Computed properties of TlCuMnN2 (P-4m2)

TlCuMnN2 was derived from TlCuTiN2 (P-4m2; itself a randomly generated crystal) by replacing Ti by Mn.

Method
The geometry is from PBEsol (VASP, 520 eV cutoff) under symmetry constraints. Single-point runs followed with the hybrid HSE06 (our DFT code). Values from the machine-learned potential PET-OMat-S and r2SCAN (our DFT code) follow a separate relaxation.

Computing times, on virtual CPUs of a shared Intel Xeon (Granite Rapids) server
Method | k-points | One run
PBEsol (VASP) | 11×11×6 | not given
r2SCAN (our DFT code) | 11×11×6 | 2.1 min on 2 CPUs
HSE06 (our DFT code) | 6×6×4 | 5 min on 2 CPUs
PET-OMat-S | n/a | under 1 s on 1 CPU
One run is the wall time to compute the 5-atom cell from scratch, at fixed geometry with those k-points, plus any analysis of its bands, orbitals and charges, which differs between methods.

A machine-learned potential finds that this structure, once disturbed, distorts and gains at least 116 meV per atom. The formation energy's elemental references include antiferromagnetic fcc Mn. The density of states is a broadened average over interpolated bands, and can be 20% or more from the value at the Fermi level itself. Bulk TlCuMnN2 was computed with parallel spins. At its relaxed geometry under PBEsol, the lower of two antiparallel starts ends within 15 meV per magnetic atom, so the true order is left open.

Structure
The crystal is tetragonal (P-4m2). Its primitive cell in POSCAR format:
TlCuMnN2
1.0
3.5077 0 0
0 3.5077 0
0 0 6.3013
N Mn Cu Tl
2 1 1 1
Direct
0 0.5 0.1318
0.5 0 0.8682
0.5 0.5 0
0 0 0
0 0 0.5

Stability
At 0 K, PET-OMat-S finds it unstable, with imaginary vibration at the zone centre (down to 36i cm⁻¹). In PBEsol it is unstable against its elements.

Properties
Method | Formation energy (eV/atom) | Spin moment per atom (μB) | Volume per atom (Å³) | Density of states at E_F (states/eV per atom)
PBEsol | 0.276 | 0.50 | 15.51 | 0.51
HSE06 | n/a | 0.55 | n/a | n/a
PET-OMat-S | 0.259 | n/a | 16.20 | n/a
r2SCAN | 0.222 | 0.55 | 16.46 | 0.35

It has no band gap in PBEsol, and the states at the Fermi level are mainly Mn d and N p. Local-orbital BLYP in the program SIESTA disagrees on the volume per atom, giving 17.70 Å³.